Relaxed surfaces of W2B (I4/mcm)

Miller indices refer to the conventional cell with roughly a = 5.5 Å, c = 4.7 Å. A slab's termination, or an adsorbate's site, needn't be the most stable one. Unless it was free, the lattice is the bulk crystal's, which may come from another functional.

A (001) slab (10 B and 20 W atoms), relaxed in PBEsol with the first 12 atoms held:
30
Lattice="5.5379 0 0 0 5.5379 0 0 0 25.4217" pbc="T T F"
B 0 0 10.931
B 2.769 2.769 10.931
W 1.828 0.941 12.117
W 4.597 1.828 12.117
W 0.941 3.71 12.117
W 3.71 4.597 12.117
B 0 0 13.304
B 2.769 2.769 13.304
W 3.71 0.941 14.491
W 0.941 1.828 14.491
W 4.597 3.71 14.491
W 1.828 4.597 14.491
W 1.812 0.957 7.434
W 4.58 1.812 7.434
W 0.957 3.726 7.434
W 3.726 4.58 7.434
B 0 0 8.473
B 2.769 2.769 8.473
W 3.717 0.948 9.729
W 0.948 1.82 9.729
W 4.589 3.717 9.729
W 1.82 4.589 9.729
B 0 0 15.646
B 2.769 2.769 15.646
W 1.815 0.954 16.843
W 4.584 1.815 16.843
W 0.954 3.723 16.843
W 3.723 4.584 16.843
B 0 0 17.576
B 2.769 2.769 17.576

A (001) slab (20 B and 40 W atoms), relaxed in PBEsol:
60
Lattice="5.5379 0 0 0 11.0757 0 0 0 26.6086" pbc="T T F"
B 0.006 0.054 7.837
B 2.778 8.273 7.829
W 4.6 9.269 8.537
W 1.83 10.122 8.537
W 3.716 0.997 8.611
W 0.996 1.85 8.592
W 3.751 6.471 8.578
W 0.953 7.324 8.59
W 4.535 3.712 8.657
W 1.799 4.562 8.654
B 0.011 0.033 9.715
B 0.002 5.508 9.707
B 2.775 8.283 9.723
B 2.768 2.787 9.785
W 1.811 0.946 10.936
W 4.598 1.815 10.938
W 3.726 4.599 10.949
W 1.817 6.476 10.908
W 4.593 7.349 10.907
W 0.947 9.263 10.882
W 3.726 10.13 10.888
W 0.94 3.721 10.956
B 2.767 2.765 12.118
B 2.773 8.312 12.095
B 0.005 5.542 12.164
B 5.535 11.071 12.169
W 3.7 0.949 13.324
W 0.943 1.838 13.325
W 4.585 3.702 13.327
W 1.833 4.592 13.323
W 3.705 6.484 13.286
W 0.953 7.374 13.282
W 4.595 9.237 13.283
W 1.838 10.127 13.284
B 0.003 0.005 14.44
B 5.533 5.534 14.445
B 2.764 2.764 14.513
B 2.771 8.311 14.491
W 1.812 0.946 15.721
W 4.59 1.813 15.727
W 0.945 3.727 15.701
W 3.72 4.6 15.7
W 1.812 6.477 15.659
W 4.598 7.355 15.653
W 0.939 9.26 15.67
W 3.727 10.13 15.673
B 2.77 8.289 16.824
B 2.763 2.792 16.886
B 5.536 5.568 16.901
B 5.527 11.043 16.893
W 4.584 3.752 18.018
W 1.786 4.605 18.031
W 3.739 6.514 17.954
W 1.003 7.363 17.951
W 4.542 9.226 18.016
W 1.822 10.079 17.998
W 3.708 0.954 18.072
W 0.937 1.807 18.071
B 2.76 2.803 18.78
B 5.532 11.022 18.771

A (101) slab (8 B and 16 W atoms), relaxed in PBEsol:
24
Lattice="4.5791 0 0 -1.2305 4.4107 0 0 0 27.9328" pbc="T T F"
W 0.561 1.837 7.567
B -0.63 3.972 7.621
W 2.872 0.005 7.987
W 2.963 2.415 9.084
B 0.692 2.97 9.571
W 0.696 0.624 9.774
W 3.001 0.04 10.987
B 1.807 2.112 11.176
W -0.478 2.612 11.561
W 0.819 0.59 12.765
B 3.128 1.096 13.146
W 1.924 3.162 13.334
W -0.351 2.597 14.599
B 4.255 0.251 14.786
W 1.985 0.758 15.168
W 2.052 3.147 16.372
B -0.234 3.647 16.757
W -0.197 1.308 16.946
W 2.107 0.724 18.159
B 0.881 2.788 18.362
W 3.189 3.344 18.849
W -0.068 1.343 19.945
B 2.203 1.787 20.311
W 1.012 3.921 20.365

A (211) slab (10 B and 20 W atoms), relaxed in PBEsol:
30
Lattice="4.5791 0 0 -0.8877 7.24 0 0 0 24.621" pbc="T T F"
B 1.822 4.651 7.556
W 0.542 0.921 7.775
B 0.781 3.236 7.933
W -0.468 5.131 7.897
W 2.991 2.656 8.008
W 1.918 6.846 8.225
B 3.876 1.172 9.652
W 1.746 4.634 9.84
W 1.604 1.662 10.052
W -0.423 6.413 10.133
W 4.042 3.438 10.413
B 1.893 6.912 10.562
B 0.535 4.98 11.859
W 3.884 1.222 11.968
W 2.866 5.453 12.258
W 1.714 3.019 12.363
W 1.583 0.01 12.653
B 4.045 3.492 12.762
B 2.686 1.56 14.059
W 0.537 5.033 14.208
W 0.423 2.059 14.488
W 2.975 6.81 14.569
W 2.833 3.838 14.781
B 1.591 0.059 14.969
W 2.661 1.625 16.396
W 1.588 5.816 16.613
W 0.468 3.341 16.724
B 3.798 5.235 16.688
W 0.346 0.311 16.846
B 2.757 3.821 17.065

A (103) slab (14 B and 28 W atoms), relaxed in PBEsol:
42
Lattice="5.5379 0 0 -2.7689 8.6393 0 0 0 24.8741" pbc="T T F"
W 1.819 0.942 7.613
W 4.531 1.751 7.781
B -0.001 5.467 7.896
W 0.998 3.512 8.185
B 2.765 8.356 8.289
W 3.718 4.351 8.41
W 1.808 6.281 8.859
W -1.018 7.067 9.024
B 2.766 2.309 9.14
W 3.701 0.203 9.656
B -0.006 5 9.718
W 0.935 1.103 9.963
W -0.936 2.938 10.428
B 2.779 7.652 10.588
W 1.808 3.794 10.661
W 3.737 5.588 11.145
B 2.785 1.702 11.26
W 0.937 6.402 11.371
W -0.92 8.234 11.939
B 0.001 4.34 12.145
W 4.579 0.456 12.186
W 0.958 2.26 12.688
B 2.768 7.015 12.729
W 3.689 3.121 12.936
W 1.832 4.954 13.504
B 2.753 1.014 13.615
W -0.968 5.768 13.729
W 0.961 7.561 14.213
B -0.01 3.703 14.287
W -1.833 8.417 14.446
W 4.603 1.613 14.911
W 1.837 2.513 15.219
B 2.775 6.355 15.156
B 2.772 0.407 15.735
W 3.787 4.288 15.851
W 0.961 5.075 16.015
W -0.949 7.004 16.464
B 0.004 2.999 16.585
W 1.771 7.843 16.689
B 2.77 5.888 16.978
W 1.007 0.964 17.093
W 3.719 1.774 17.262

A (112) slab (12 B and 24 W atoms), relaxed in PBEsol:
36
Lattice="4.5791 0 0 0 7.8317 0 0 0 26.2686" pbc="T T F"
W 0.788 1.958 7.572
B 1.937 0.044 8.174
B 1.937 3.872 8.174
W 4.218 4.503 8.161
W 4.218 7.245 8.161
W 3.075 1.958 8.754
W 1.929 5.874 9.233
B 3.012 3.919 10.047
B 3.012 7.829 10.047
W 0.766 0.626 10.148
W 0.766 3.29 10.148
W 4.232 5.874 10.744
W 3.16 1.958 11.43
W 2.041 4.555 12.106
W 2.041 7.193 12.106
B 4.326 3.929 12.167
B 4.326 7.819 12.167
W 0.874 1.958 12.812
W 4.391 5.874 13.456
B 0.939 0.013 14.101
B 0.939 3.903 14.101
W 3.224 0.639 14.163
W 3.224 3.277 14.163
W 2.105 5.874 14.839
W 1.033 1.958 15.525
W 4.499 4.542 16.121
W 4.499 7.206 16.121
B 2.252 0.003 16.222
B 2.252 3.913 16.222
W 3.336 1.958 17.035
W 2.19 5.874 17.514
W 1.046 0.587 18.108
W 1.046 3.329 18.108
B 3.328 3.96 18.094
B 3.328 7.788 18.094
W 4.477 5.874 18.697

A (312) slab (16 B and 32 W atoms), relaxed in PBEsol:
48
Lattice="4.5791 0 0 0.3428 11.2811 0 0 0 26.0137" pbc="T T F"
B 3.045 9.015 7.557
W 0.755 9.513 7.903
W 3.076 11.272 7.997
B 2.026 7.708 8.281
W 4.238 7.153 8.403
W 1.783 5.414 8.506
B 3.874 1.938 8.893
W 1.664 2.47 9.158
W 4.058 4.261 9.216
W 0.449 0.116 9.676
W 2.993 9.517 9.809
B 2.78 0.646 10.175
B 0.531 6.087 10.299
W 2.834 6.644 10.592
W 0.715 8.465 10.614
W 1.704 4.216 11.133
W 3.873 2.414 11.178
B 4.027 4.808 11.477
B 1.787 10.289 11.657
W 4.127 10.793 12.031
W 1.563 1.378 12.06
W 0.536 6.596 12.557
W 2.946 8.43 12.594
B 0.688 8.957 12.913
B 2.661 3.175 13.101
W 0.403 3.702 13.42
W 2.812 5.536 13.457
W 3.801 1.338 13.983
W 1.786 10.753 13.954
B 1.562 1.843 14.357
B 3.901 7.324 14.537
W 4.054 9.717 14.836
W 1.645 7.916 14.881
W 2.633 3.667 15.4
W 0.515 5.488 15.421
B 2.818 6.045 15.714
B 0.226 0.205 15.838
W 0.356 2.615 16.205
W 2.556 0.735 16.338
W 3.87 7.871 16.798
W 1.685 9.662 16.856
B 4.054 10.194 17.121
W 1.566 6.717 17.508
W 3.69 4.979 17.611
B 1.323 4.423 17.733
W 0.273 0.86 18.017
W 2.594 2.619 18.11
B 0.304 3.116 18.456
